Relaxed crystal structures

LiMgBO3 (P-1), relaxed in r2SCAN:
{"group": "P-1", "cell": {"a": 5.052, "b": 5.135, "c": 5.753, "alpha": 91.63, "beta": 65.99, "gamma": 60.71}, "sites": [["Li", "2i", 0.0474, 0.3844, 0.186], ["Mg", "2i", 0.3376, 0.7579, 0.2549], ["B", "2i", 0.3161, 0.9151, 0.7575], ["O", "2i", 0.1246, 0.8661, 0.6649], ["O", "2i", 0.2723, 0.2015, 0.7938], ["O", "2i", 0.4664, 0.3203, 0.1724]]}

LiCaBO3 (P-1), relaxed in r2SCAN:
{"group": "P-1", "cell": {"a": 5.005, "b": 5.201, "c": 6.263, "alpha": 87.74, "beta": 68.56, "gamma": 62.39}, "sites": [["Li", "2i", 0.0745, 0.3477, 0.1467], ["Ca", "2i", 0.3367, 0.7275, 0.2669], ["B", "2i", 0.2865, 0.9409, 0.7746], ["O", "2i", 0.1586, 0.8304, 0.6636], ["O", "2i", 0.1721, 0.2398, 0.8088], ["O", "2i", 0.4833, 0.2485, 0.1445]]}

LiBeBO3 (P-1), relaxed in r2SCAN:
{"group": "P-1", "cell": {"a": 4.606, "b": 4.668, "c": 6.24, "alpha": 89.47, "beta": 63.19, "gamma": 61.13}, "sites": [["Li", "2i", 0.0942, 0.3701, 0.1618], ["Be", "2i", 0.2987, 0.7733, 0.3432], ["B", "2i", 0.3394, 0.9021, 0.7313], ["O", "2i", 0.0831, 0.9226, 0.6602], ["O", "2i", 0.3318, 0.1892, 0.7927], ["O", "2i", 0.4096, 0.4016, 0.2598]]}

LiBeBO3 (C222), relaxed in r2SCAN:
{"group": "C222", "cell": {"a": 10.766, "b": 3.803, "c": 4.059}, "sites": [["Be", "2a", 0, 0, 0], ["Be", "2c", 0.5, 0, 0.5], ["B", "4e", 0.3319, 0, 0], ["Li", "4f", 0.1734, 0, 0.5], ["O", "8l", 0.0863, 0.2849, 0.2273], ["O", "4k", 0.25, 0.25, 0.8201]]}

NaBeBO3 (P-1), relaxed in r2SCAN:
{"group": "P-1", "cell": {"a": 4.684, "b": 4.861, "c": 7.057, "alpha": 84.1, "beta": 58.81, "gamma": 60.27}, "sites": [["Na", "2i", 0.1619, 0.3963, 0.1336], ["Be", "2i", 0.3148, 0.8242, 0.3524], ["B", "2i", 0.3264, 0.8431, 0.7259], ["O", "2i", 0.1071, 0.9163, 0.6295], ["O", "2i", 0.3636, 0.0733, 0.7908], ["O", "2i", 0.5033, 0.4636, 0.2409]]}
